Relaxed structures from a DFT study of the aqueous half-reaction [Co(HO2)(H2O2)(O2)(H2O)3] + e⁻ ⇌ [Co(HO2)3(H2O)3]⁻; ligand, in any protonation state: peroxide

They can include metastable forms and fragments. Learned potentials proposed many of the starting structures.

A dissolved species (1 Co, 9 H and 9 O atoms, quintet), relaxed in B3LYP-D4 in a continuum of water:
19
pbc="F F F"
Co 0.32 -0.25 -0.227
O 0.697 -1.26 -1.99
O 1.493 -0.642 -2.845
O -2.291 -1.441 -0.095
O -1.038 -1.398 0.651
O 0.006 1.1 1.606
O -0.934 0.429 2.475
O 1.746 1.162 -0.975
O 1.895 -1.183 0.895
O -1.317 0.784 -1.246
H -2.962 -1.398 0.608
H -0.484 1.898 1.332
H -1.161 -0.365 1.887
H 1.837 0.724 -1.868
H 1.387 2.046 -1.148
H 1.673 -1.34 1.827
H 2.708 -0.652 0.916
H -2.025 0.157 -0.971
H -1.55 1.63 -0.833

A dissolved species with 12 outer waters (1 Co, 33 H and 21 O atoms, quintet), relaxed in B3LYP-D4 in a continuum of water:
55
pbc="F F F"
Co -0.049 0.228 -0.268
O -0.233 3.007 0.841
O 0.062 2.304 -0.233
O -2.518 -0.937 0.693
O -1.975 0.311 0.183
O -2.267 0.976 -2.26
O -0.855 0.696 -2.383
O 1.807 -0.049 -1.267
O -0.399 -1.983 -0.547
O 0.789 -0.38 1.564
H -2.741 -0.692 1.636
H -2.409 0.695 -1.292
H -0.843 -0.199 -2.825
H 1.777 -0.332 -2.22
H 2.387 0.756 -1.219
H 0.258 -2.547 -0.111
H -1.199 -1.996 0.027
H 0.933 0.4 2.167
H 1.672 -0.798 1.399
O 0.99 1.869 2.981
H 1.912 2.092 2.706
H 0.428 2.309 2.295
O -4.443 -2.09 -0.902
H -3.781 -1.659 -0.309
H -4.361 -3.038 -0.717
O 3.332 2.156 -0.894
H 2.779 2.858 -1.327
H 4.196 2.189 -1.332
O 3.47 2.424 1.893
H 4.183 1.829 2.173
H 3.43 2.327 0.912
O -3.102 -0.023 3.134
H -2.289 0.147 3.675
H -3.645 -0.614 3.677
O -0.785 0.285 4.595
H -0.147 0.866 4.134
H -0.511 -0.625 4.343
O 1.477 3.858 -1.913
H 1.278 3.668 -2.842
H 0.821 3.326 -1.393
O 1.656 -0.87 -3.834
H 0.781 -1.314 -3.83
H 2.296 -1.566 -4.047
O -0.873 -1.867 -3.272
H -0.751 -2.132 -2.333
H -1.852 -1.851 -3.417
O 3.011 -1.63 0.638
H 3.888 -1.282 0.861
H 2.747 -1.157 -0.185
O -3.558 -1.309 -3.411
H -3.242 -0.417 -3.16
H -3.916 -1.663 -2.561
O -0.241 -2.19 3.403
H 0.508 -2.725 3.705
H 0.118 -1.645 2.666

A dissolved species (1 Co, 7 H and 8 O atoms, charge -1, quartet), relaxed in B3LYP-D4 in a continuum of water:
16
pbc="F F F"
Co -0.17 -0.122 0.048
O 0.104 2.744 0.17
O -0.475 1.601 0.892
O -1.435 -0.85 -1.25
O -2.471 -1.688 -0.628
O 1.475 -1.06 0.475
O 2.6 -0.748 -0.418
O 0.886 0.927 -1.696
O -1.244 -1.174 1.698
H -1.932 -1.518 1.081
H 0.839 1.787 -1.223
H -2.254 -2.577 -0.958
H 0.806 3.042 0.773
H 3.235 -0.322 0.184
H -1.707 -0.562 2.29
H 1.742 0.522 -1.436

A dissolved species (1 Co, 9 H and 9 O atoms, charge -1, quartet), relaxed in B3LYP-D4 in a continuum of water:
19
pbc="F F F"
Co -0.023 0.127 0.163
O 2.54 1.005 1.152
O 1.486 1.417 0.209
O 0.139 -0.763 -2.642
O -0.484 0.33 -1.882
O -2.665 -0.427 -0.579
O -1.68 -0.972 0.374
O -1.483 1.859 0.48
O 0.478 -0.215 2.332
O 1.27 -1.626 -0.359
H 0.912 -2.46 -0.019
H -2.257 1.368 0.132
H 2.821 1.852 1.536
H -2.05 -0.173 -1.323
H 0.585 -1.151 2.558
H -0.621 -1.31 -2.907
H -1.346 2.589 -0.144
H 1.392 0.137 2.224
H 0.986 -1.587 -1.305

A dissolved species (1 Co, 5 H and 7 O atoms, charge -1, quartet), relaxed in B3LYP-D4 in a continuum of water:
13
pbc="F F F"
Co 0.43 -0.397 0.228
O 0.414 1.592 -1.769
O 1.305 1.025 -0.748
O -1.749 0.343 1.856
O -0.323 0.007 1.963
O 2.23 -2.387 0.497
O 0.927 -2.197 -0.16
O -1.466 -0.192 -0.831
H 0.296 2.507 -1.459
H -1.759 1.29 2.079
H 2.852 -2.332 -0.249
H -1.195 0.593 -1.35
H -1.962 0.15 -0.058

A dissolved species (1 Co, 9 H and 9 O atoms, charge -1, quartet), relaxed in B3LYP-D4 in a continuum of water:
19
pbc="F F F"
Co 0.192 0.051 -0.076
O -0.87 0.689 -1.617
O -1.969 -0.26 -1.858
O -2.628 -0.103 0.71
O -1.509 -1.05 0.878
O 2.546 0.193 1.558
O 1.454 -0.728 1.21
O 1.837 1.412 -0.713
O 0.302 -1.802 -1.397
O -0.741 1.639 1.201
H -2.433 -0.222 -0.967
H -1.391 -1.096 1.842
H 3.322 -0.393 1.555
H 2.283 1.116 -1.521
H 2.428 1.147 0.031
H 0.22 -2.623 -0.887
H -0.598 -1.628 -1.75
H -1.631 1.176 1.069
H -0.813 2.484 0.731

A dissolved species (1 Co, 9 H and 9 O atoms, charge -1, quartet), relaxed in B3LYP-D4 in a continuum of water:
19
pbc="F F F"
Co 0.228 0.025 -0.196
O -0.808 0.634 -1.756
O -1.869 -0.345 -2.039
O -2.621 -0.18 0.505
O -1.498 -1.115 0.707
O 2.445 0.304 1.598
O 1.429 -0.677 1.188
O 1.921 1.336 -0.815
O 0.429 -1.837 -1.486
O -0.821 1.66 0.982
H -2.37 -0.314 -1.169
H -1.403 -1.152 1.674
H 3.248 -0.241 1.663
H 2.398 1.227 0.041
H 1.675 2.273 -0.86
H 0.349 -2.655 -0.972
H -0.461 -1.689 -1.873
H -0.599 1.63 1.925
H -1.671 1.117 0.885

A dissolved species (1 Co, 9 H and 9 O atoms, charge -1, quartet), relaxed in B3LYP-D4 in a continuum of water:
19
pbc="F F F"
Co 0.32 -0.062 0.522
O 0.485 2.611 -1.025
O 1.091 1.315 -1.251
O -2.176 1.481 0.538
O -0.78 1.673 0.94
O -0.891 -0.213 -2.143
O -1.223 -0.584 -0.762
O -0.763 -1.324 1.98
O 1.461 -1.636 -0.561
O 1.791 0.234 1.78
H -0.106 2.38 -0.202
H 0.429 0.857 -1.837
H -2.067 0.689 -0.063
H -1.673 0.289 -2.428
H -1.421 -1.899 1.557
H -0.169 -1.93 2.45
H 0.911 -2.399 -0.802
H 2.183 -2.002 -0.024
H 2.599 0.518 1.33

A dissolved species (1 Co, 7 H and 8 O atoms, charge -1, quartet), relaxed in B3LYP-D4 in a continuum of water:
16
pbc="F F F"
Co -0.07 -0.077 -0.162
O 1.961 1.734 0.783
O 1.408 1.149 -0.448
O -2.575 0.613 -1.365
O -1.913 0.554 -0.052
O 0.64 -2.339 1.47
O 0.348 -1.957 0.081
O -0.298 -0.381 -2.365
O 0.096 0.257 2.096
H 0.247 0.234 -2.879
H 0.413 -0.663 2.225
H 2.864 1.375 0.8
H -2.686 1.569 -1.504
H -0.129 -2.886 1.707
H 0.9 0.807 1.97
H -1.203 0.011 -2.357

A dissolved species (1 Co, 9 H and 9 O atoms, charge -1, quartet), relaxed in B3LYP-D4 in a continuum of water:
19
pbc="F F F"
Co 0.208 0.249 0.358
O 1.433 0.775 -2.122
O 1.783 0.82 -0.691
O -0.013 -2.242 -1.254
O -0.524 -0.869 -1.33
O -2.518 -0.331 0.377
O -1.428 -0.26 1.369
O 1.006 1.322 2.125
O 1.252 -1.62 1.071
O -1.082 1.933 -0.425
H 0.94 -2.125 0.283
H -0.98 2.041 -1.384
H 1.486 2.131 1.885
H -2.02 -0.7 -0.401
H 0.7 0.103 -2.104
H -0.821 -2.767 -1.123
H 2.212 -1.544 0.959
H 0.298 1.621 2.718
H -1.933 1.462 -0.311

A dissolved species (1 Co, 5 H and 7 O atoms, charge -1, quartet), relaxed in B3LYP-D4 in a continuum of water:
13
pbc="F F F"
Co 0.459 -0.351 0.253
O 2.59 -1.992 0.511
O 2.216 -0.831 -0.312
O -1.033 -1.446 -0.304
O -1.761 -0.824 -1.419
O -0.246 2.046 1.556
O 0.272 0.705 1.863
O -0.027 1.3 -1.089
H -0.318 1.909 -0.379
H -2.646 -0.687 -1.039
H -1.147 2.011 1.92
H 2.482 -2.734 -0.109
H -0.842 0.894 -1.45

A dissolved species (1 Co, 7 H and 8 O atoms, charge -1, quartet), relaxed in B3LYP-D4 in a continuum of water:
16
pbc="F F F"
Co -0.137 -0.063 -0.157
O -0.169 -1.41 1.24
O 0.072 -0.891 2.594
O 2.329 1.413 -0.276
O 1.581 0.349 -0.96
O -2.485 0.255 -1.768
O -1.75 0.91 -0.674
O -0.551 -1.602 -1.717
O 0.218 1.559 1.43
H -0.803 -2.458 -1.337
H 0.307 0.871 2.125
H 0.928 -1.291 2.825
H -2.367 0.877 -2.507
H 3.101 0.936 0.073
H 1.124 1.712 1.084
H -1.397 -1.167 -1.976

A dissolved species (1 Co, 7 H and 8 O atoms, charge -1, quartet), relaxed in B3LYP-D4 in a continuum of water:
16
pbc="F F F"
Co -0.236 -0.351 -0.035
O -0.293 0.596 1.673
O -1.663 0.945 2.08
O -0.163 -2.279 -0.056
O 1.179 -2.879 -0.014
O -0.11 0.654 -1.695
O 1.251 1.094 -2.037
O 2.073 -0.267 0.098
O -2.46 -0.364 -0.129
H -2.807 0.174 -0.858
H 2.381 0.252 0.856
H -1.669 1.914 1.996
H 1.757 -2.088 0.04
H 1.203 2.058 -1.91
H -2.537 0.201 0.675
H 2.092 0.338 -0.684

A dissolved species (1 Co, 5 H and 7 O atoms, charge -1, quartet), relaxed in B3LYP-D4 in a continuum of water:
13
pbc="F F F"
Co -0.695 -0.464 -0.279
O -1.744 0.602 0.947
O -0.899 1.173 2.003
O -0.487 -2.334 0.085
O 0.866 -2.796 -0.239
O -0.643 0.117 -2.123
O 0.293 1.24 -2.264
O 1.178 0.485 0.285
H 0.825 1.022 1.023
H -0.977 0.521 2.721
H 1.343 -2.664 0.598
H -0.298 2.012 -2.273
H 1.239 1.087 -0.484

A dissolved species (1 Co, 7 H and 8 O atoms, charge -1, quartet), relaxed in B3LYP-D4 in a continuum of water:
16
pbc="F F F"
Co -0.239 -0.291 -0.016
O 1.489 -0.732 -0.794
O 1.934 0.187 -1.853
O -2.42 -0.878 -1.837
O -1.8 -1.282 -0.571
O -0.103 0.577 2.725
O -0.43 1.068 1.377
O 0.097 -1.844 1.59
O -0.406 1.446 -1.491
H 0.146 -1.147 2.286
H 0.505 1.262 -1.821
H -2.877 -0.053 -1.604
H 2.7 0.626 -1.445
H 0.751 1.005 2.908
H -0.334 2.282 -1.004
H 0.986 -2.227 1.547

A dissolved species (1 Co, 9 H and 9 O atoms, charge -1, quartet), relaxed in B3LYP-D4 in a continuum of water:
19
pbc="F F F"
Co -0.034 -0.338 -0.401
O 1.407 -1.074 -1.572
O 2.476 -0.054 -1.593
O 0.44 1.575 -1.09
O 0.588 2.466 0.071
O -1.66 -0.547 -1.564
O -2.633 -1.506 -1.016
O -1.111 0.676 1.26
O -0.587 -2.29 0.491
O 1.784 -0.104 1.087
H 1.925 0.775 -1.509
H 0.179 3.289 -0.244
H -3.253 -0.938 -0.527
H -0.613 1.518 1.155
H -0.894 0.353 2.149
H -1.498 -2.267 0.109
H -0.706 -2.257 1.453
H 1.77 0.814 1.403
H 2.417 -0.09 0.338

A dissolved species (1 Co, 9 H and 9 O atoms, charge -1, quartet), relaxed in B3LYP-D4 in a continuum of water:
19
pbc="F F F"
Co 0.221 0.071 0.578
O -1.351 -0.225 -2.114
O -0.002 -0.647 -1.805
O 1.652 1.281 -1.767
O 2.096 0.577 -0.549
O -2.035 -1.78 0.567
O -1.754 -0.345 0.477
O 0.826 0.564 2.35
O 0.613 -2.1 0.872
O -0.214 2.139 -0.188
H -1.726 -0.197 -1.18
H 0.585 0.169 -2.015
H 2.603 1.254 -0.067
H -2.575 -1.838 1.374
H 1.121 1.485 2.381
H -0.343 -2.34 0.87
H 0.93 -2.291 1.768
H 0.441 2.038 -0.949
H -1.088 2.185 -0.604

A dissolved species (1 Co, 5 H and 7 O atoms, charge -1, quartet), relaxed in B3LYP-D4 in a continuum of water:
13
pbc="F F F"
Co -0.681 0.445 -0.513
O 0.702 -1.152 1.656
O 1.134 -0.597 0.393
O 0.049 -1.47 -2.463
O -0.796 -0.293 -2.257
O 1.493 2.041 0.308
O 0.128 2.171 -0.223
O -1.605 -0.255 1.037
H -0.294 -0.953 1.6
H 1.53 0.282 0.628
H -0.562 -2.204 -2.28
H 1.431 2.514 1.155
H -2.529 -0.528 0.958

A dissolved species (1 Co, 9 H and 9 O atoms, charge -1, quartet), relaxed in B3LYP-D4 in a continuum of water:
19
pbc="F F F"
Co 0.021 -0.018 -0.191
O -2.015 -0.2 1.97
O -1.44 -1.186 1.032
O 1.847 -1.5 1.436
O 1.681 -1.054 0.044
O -0.258 -0.134 -3.094
O -0.706 -0.82 -1.874
O 0.4 0.805 1.863
O 1.06 1.483 -1.442
O -1.66 1.432 -0.018
H -0.991 -1.82 1.618
H 2.812 -1.46 1.551
H 0.306 -0.799 -3.524
H -0.508 0.516 2.181
H 1.007 0.081 2.12
H 2.021 1.359 -1.423
H 0.756 1.064 -2.285
H -2.294 1.307 -0.741
H -2.041 0.944 0.78

A dissolved species with 12 outer waters (1 Co, 33 H and 21 O atoms, charge -1, quartet), relaxed in B3LYP-D4 in a continuum of water:
55
pbc="F F F"
Co -0.033 0.09 -0.063
O 1.929 0.18 -2.171
O 1.818 0.62 -0.78
O 0.331 -2.619 -1.181
O -0.141 -1.32 -1.655
O -2.619 -0.656 -0.932
O -1.978 -0.452 0.368
O 0.209 1.472 1.567
O 0.759 -1.474 1.241
O -1.033 1.578 -1.386
H 0.819 -2.163 0.542
H -0.57 1.761 -2.249
H -0.308 2.277 1.336
H -1.871 -1.1 -1.415
H 1.207 -0.521 -2.184
H -0.509 -3.143 -1.052
H 1.674 -1.342 1.611
H -0.233 1.134 2.389
H -1.847 1.083 -1.6
O -1.606 3.384 0.641
H -1.444 2.91 -0.204
H -2.297 2.834 1.073
O 0.44 1.987 -3.592
H 0.812 2.891 -3.461
H 1.099 1.378 -3.178
O -2.786 -2.657 1.478
H -3.744 -2.594 1.602
H -2.496 -1.768 1.084
O 2.045 3.263 -0.545
H 1.383 3.494 0.123
H 1.938 2.274 -0.676
O 1.895 -3.455 -3.275
H 1.732 -4.399 -3.412
H 1.314 -3.208 -2.516
O 1.454 4.472 -2.897
H 2.289 4.722 -3.321
H 1.712 4.089 -2.018
O -3.191 1.383 1.803
H -2.816 0.676 1.192
H -4.151 1.26 1.804
O -1.922 -4.022 -0.724
H -2.29 -3.617 0.102
H -1.713 -4.939 -0.489
O -1.27 0.626 3.709
H -2.08 0.848 3.2
H -1.193 -0.358 3.659
O -0.858 -2.098 3.4
H -0.213 -1.937 2.672
H -1.652 -2.401 2.908
O 3.195 -1.105 2.33
H 3.108 -0.51 3.09
H 3.65 -0.567 1.628
O 4.198 0.23 0.218
H 4.568 1.108 0.388
H 3.287 0.399 -0.185

A dissolved species with 12 outer waters (1 Co, 33 H and 21 O atoms, charge -1, quartet), relaxed in B3LYP-D4 in a continuum of water:
55
pbc="F F F"
Co 0.605 0.346 -0.407
O 1.626 1.097 -3.011
O 2.06 1.138 -1.617
O 0.29 -1.927 -2.364
O -0.269 -0.599 -2.121
O -1.97 -0.892 -0.091
O -0.832 -0.538 0.75
O 1.476 1.279 1.36
O 1.873 -1.473 -0.168
O -0.59 2.081 -0.767
H 1.479 -1.913 -0.955
H -0.751 2.377 -1.692
H 1.935 2.088 1.029
H -1.561 -0.785 -0.996
H 0.916 0.404 -2.949
H -0.389 -2.537 -1.968
H 2.783 -1.228 -0.456
H 0.694 1.577 1.883
H -1.339 2.393 -0.202
O -1.914 0.292 -4.003
H -1.327 -0.125 -3.306
H -2.815 0.207 -3.657
O -1.489 -3.53 -1.055
H -1.814 -2.775 -0.523
H -0.864 -4.004 -0.454
O 4.176 -0.337 -1.2
H 3.423 0.276 -1.471
H 4.471 -0.764 -2.018
O 0.298 -4.672 0.72
H 0.237 -3.896 1.336
H 1.195 -4.63 0.356
O -0.649 2.721 -3.45
H -1.19 1.947 -3.736
H 0.26 2.351 -3.41
O 1.974 -0.796 3.25
H 1.966 -0.091 2.571
H 1.337 -1.466 2.907
O 0.073 0.262 4.945
H 0.837 -0.103 4.43
H 0.462 0.912 5.549
O -0.028 -2.476 2.285
H -0.405 -1.763 1.671
H -0.692 -2.603 2.979
O -0.965 1.399 2.624
H -1.073 0.625 2.011
H -0.714 1.026 3.5
O 2.68 3.259 -0.154
H 2.06 3.994 -0.272
H 2.441 2.602 -0.866
O -4.146 0.719 0.281
H -3.366 0.13 0.119
H -4.575 0.809 -0.584
O -2.575 2.895 0.942
H -2.092 2.52 1.71
H -3.234 2.196 0.718
